Relaxed structures from a DFT study of Cu at the (10-13)[1-210] symmetric tilt grain boundary in hcp Ru

They can include metastable forms and reference structures, such as a clean host or a free molecule. Learned potentials proposed many of the starting structures, and made any amorphous part.

A bicrystal and its third vector (CuRu131), relaxed in r2SCAN:
132
Lattice="8.1123 0 0 4.0562 8.2173 -0.0031 -0.0001 -0.0101 26.943" pbc="T T T"
Ru 2.028 3.549 -0.002
Ru 4.732 3.549 -0.002
Ru 7.436 3.55 -0.004
Ru 4.732 7.323 -0.001
Ru 7.436 7.321 0.001
Ru 10.14 7.323 -0.001
Ru 2.028 1.07 1.258
Ru 4.732 1.07 1.258
Ru 7.436 1.071 1.259
Ru 3.38 5.482 1.338
Ru 6.085 5.486 1.334
Ru 8.787 5.486 1.334
Ru 3.38 3.082 2.323
Ru 6.084 3.081 2.326
Ru 8.789 3.081 2.326
Ru 4.731 7.542 2.619
Ru 7.436 7.541 2.62
Ru 10.141 7.542 2.619
Ru 4.731 5.101 3.573
Ru 7.436 5.099 3.577
Ru 10.141 5.101 3.573
Ru 2.029 1.349 3.84
Ru 4.731 1.349 3.84
Ru 7.436 1.345 3.844
Ru 6.084 7.103 4.82
Ru 8.789 7.103 4.82
Ru 11.492 7.102 4.822
Ru 3.38 3.328 5.017
Ru 6.085 3.34 5
Ru 8.788 3.34 5
Ru 0.676 0.889 6.04
Ru 3.38 0.887 6.038
Ru 6.084 0.889 6.04
Ru 4.733 5.332 6.228
Ru 7.436 5.328 6.233
Ru 10.139 5.332 6.228
Ru 2.027 2.895 7.25
Ru 4.733 2.895 7.25
Ru 7.436 2.887 7.245
Ru 6.085 7.328 7.44
Ru 8.788 7.328 7.44
Ru 11.492 7.323 7.453
Ru 3.38 4.879 8.479
Ru 6.086 4.885 8.474
Ru 8.786 4.885 8.474
Ru 0.677 1.117 8.657
Ru 3.38 1.114 8.668
Ru 6.083 1.117 8.657
Ru 4.741 6.876 9.638
Ru 10.132 6.876 9.638
Ru 7.436 6.897 9.654
Ru 2.017 3.133 9.899
Ru 4.744 3.133 9.899
Ru 7.436 3.116 9.907
Ru 2.027 0.684 10.844
Ru 4.733 0.684 10.844
Ru 7.436 0.677 10.854
Ru 6.076 5.123 11.141
Ru 8.797 5.123 11.141
Ru 3.38 5.124 11.151
Ru 3.38 2.705 12.146
Ru 6.086 2.725 12.143
Ru 8.787 2.725 12.143
Ru 4.7 7.135 12.216
Cu 7.436 7.1 12.219
Ru 10.172 7.135 12.216
Ru 2.025 0.882 13.474
Ru 4.735 0.882 13.474
Ru 7.436 0.888 13.47
Ru 4.732 4.659 13.468
Ru 7.436 4.651 13.499
Ru 10.14 4.659 13.468
Ru 4.73 7.13 14.725
Ru 7.436 7.13 14.722
Ru 10.143 7.13 14.725
Ru 3.38 2.706 14.798
Ru 6.077 2.708 14.791
Ru 8.795 2.708 14.791
Ru 3.38 5.112 15.793
Ru 6.084 5.117 15.788
Ru 8.789 5.117 15.788
Ru 2.026 0.658 16.08
Ru 4.734 0.658 16.08
Ru 7.436 0.661 16.089
Ru 2.028 3.1 17.044
Ru 4.732 3.1 17.044
Ru 7.436 3.1 17.037
Ru 4.729 6.856 17.308
Ru 7.436 6.855 17.283
Ru 10.143 6.856 17.308
Ru 0.678 1.096 18.284
Ru 3.38 1.1 18.282
Ru 6.082 1.096 18.284
Ru 3.38 4.864 18.472
Ru 6.087 4.863 18.465
Ru 8.786 4.863 18.465
Ru 6.087 7.305 19.493
Ru 8.785 7.305 19.493
Ru 11.492 7.307 19.498
Ru 2.028 2.871 19.695
Ru 4.732 2.871 19.695
Ru 7.436 2.871 19.696
Ru 4.733 5.312 20.714
Ru 7.436 5.31 20.712
Ru 10.139 5.312 20.714
Ru 0.675 0.874 20.91
Ru 3.38 0.874 20.908
Ru 6.085 0.874 20.91
Ru 3.38 3.319 21.942
Ru 6.085 3.318 21.941
Ru 8.788 3.318 21.941
Ru 6.084 7.082 22.121
Ru 8.788 7.082 22.121
Ru 11.492 7.083 22.123
Ru 2.028 1.323 23.101
Ru 4.732 1.323 23.101
Ru 7.436 1.324 23.102
Ru 4.733 5.078 23.365
Ru 7.436 5.079 23.367
Ru 10.139 5.078 23.365
Ru 4.733 7.521 24.324
Ru 7.436 7.521 24.322
Ru 10.14 7.521 24.324
Ru 3.38 3.06 24.615
Ru 6.084 3.062 24.618
Ru 8.788 3.062 24.618
Ru 3.38 5.464 25.611
Ru 6.083 5.465 25.612
Ru 8.789 5.465 25.612
Ru 7.436 1.049 25.686
Ru 2.029 1.05 25.686
Ru 4.731 1.05 25.686

A bicrystal and its third vector (CuRu87), relaxed in r2SCAN:
88
Lattice="5.4082 0 -0.0001 1.352 8.2173 -0.0033 -0.0007 -0.0106 26.9318" pbc="T T T"
Ru 2.029 3.549 -0.001
Ru 4.731 3.549 0.001
Ru 2.031 7.323 0.002
Ru 4.732 7.322 0.003
Ru 2.029 1.071 1.259
Ru 4.733 1.073 1.259
Ru 3.38 5.483 1.338
Ru 6.086 5.487 1.334
Ru 0.677 3.083 2.329
Ru 3.381 3.083 2.326
Ru 2.027 7.542 2.621
Ru 4.733 7.543 2.622
Ru 2.03 5.101 3.575
Ru 4.733 5.102 3.573
Ru 2.028 1.349 3.842
Ru 4.733 1.348 3.842
Ru 3.38 7.102 4.821
Ru 6.086 7.104 4.822
Ru 0.677 3.342 4.999
Ru 3.38 3.33 5.016
Ru 0.678 0.886 6.048
Ru 3.38 0.888 6.038
Ru 2.028 5.333 6.23
Ru 4.732 5.331 6.23
Ru 4.733 2.891 7.247
Ru 2.029 2.897 7.254
Ru 3.379 7.327 7.445
Ru 6.086 7.327 7.446
Ru 3.384 4.88 8.481
Ru 6.082 4.889 8.471
Ru 0.674 1.117 8.661
Ru 3.383 1.115 8.666
Ru 2.032 6.877 9.639
Ru 4.73 6.895 9.649
Ru 2.026 3.149 9.911
Ru 4.735 3.117 9.894
Ru 2.04 0.691 10.846
Ru 4.724 0.675 10.844
Ru 3.371 5.113 11.142
Ru 6.093 5.121 11.137
Ru 0.674 2.727 12.143
Ru 3.38 2.702 12.146
Ru 2.033 7.143 12.209
Cu 4.732 7.092 12.22
Ru 2.025 4.665 13.449
Ru 2.011 0.885 13.473
Ru 4.746 0.886 13.473
Ru 4.733 4.65 13.495
Ru 2.024 7.132 14.718
Ru 4.731 7.125 14.723
Ru 0.677 2.697 14.779
Ru 3.376 2.708 14.79
Ru 3.378 5.111 15.781
Ru 6.083 5.116 15.783
Ru 2.028 0.656 16.078
Ru 4.729 0.663 16.076
Ru 2.028 3.098 17.033
Ru 4.729 3.102 17.035
Ru 2.028 6.859 17.3
Ru 4.73 6.857 17.28
Ru 0.674 1.096 18.271
Ru 3.379 1.101 18.276
Ru 3.382 4.864 18.463
Ru 6.081 4.862 18.457
Ru 3.382 7.304 19.486
Ru 6.08 7.304 19.487
Ru 2.027 2.87 19.688
Ru 4.732 2.872 19.688
Ru 2.027 5.311 20.704
Ru 4.731 5.312 20.708
Ru 0.675 0.875 20.901
Ru 3.38 0.873 20.9
Ru 0.675 3.317 21.933
Ru 3.379 3.319 21.935
Ru 3.379 7.083 22.116
Ru 6.084 7.081 22.114
Ru 2.027 1.321 23.092
Ru 4.731 1.323 23.094
Ru 2.026 5.078 23.357
Ru 4.733 5.077 23.358
Ru 2.027 7.519 24.315
Ru 4.732 7.521 24.315
Ru 0.676 3.062 24.608
Ru 3.379 3.062 24.608
Ru 3.379 5.464 25.604
Ru 6.084 5.465 25.604
Ru 2.028 1.051 25.678
Ru 4.733 1.051 25.68

A bicrystal and its third vector (CuRu43), relaxed in r2SCAN:
44
Lattice="2.7041 0 0 -1.3521 8.2173 -0.0103 0 -0.0339 26.8949" pbc="T T T"
Ru 2.028 3.552 -0.003
Ru -0.676 7.328 0.003
Ru 2.028 1.076 1.261
Ru 0.676 5.489 1.338
Ru 0.676 3.089 2.328
Ru -0.676 7.547 2.623
Ru -0.676 5.107 3.571
Ru 2.028 1.358 3.842
Ru 0.676 7.109 4.824
Ru 0.676 3.34 5.011
Ru 0.676 0.886 6.049
Ru -0.676 5.335 6.228
Ru 2.028 2.9 7.255
Ru 0.676 7.331 7.447
Ru 0.676 4.891 8.471
Ru 0.676 1.118 8.658
Ru -0.676 6.903 9.66
Ru 2.028 3.148 9.903
Ru 2.028 0.693 10.817
Ru 0.676 5.102 11.126
Ru 0.676 2.691 12.132
Cu -0.676 7.08 12.195
Ru 2.028 0.832 13.443
Ru -0.676 4.626 13.457
Ru 0.676 2.646 14.747
Ru -0.676 7.085 14.687
Ru 0.676 5.062 15.748
Ru 2.028 0.614 16.042
Ru 2.028 3.052 16.999
Ru -0.676 6.811 17.245
Ru 0.676 1.052 18.236
Ru 0.676 4.818 18.424
Ru 0.676 7.257 19.448
Ru 2.028 2.827 19.654
Ru -0.676 5.269 20.671
Ru 0.676 0.831 20.865
Ru 0.676 3.275 21.899
Ru 0.676 7.038 22.077
Ru 2.028 1.277 23.056
Ru -0.676 5.033 23.322
Ru -0.676 7.477 24.277
Ru 0.676 3.018 24.57
Ru 2.029 1.007 25.642
Ru 0.676 5.421 25.569
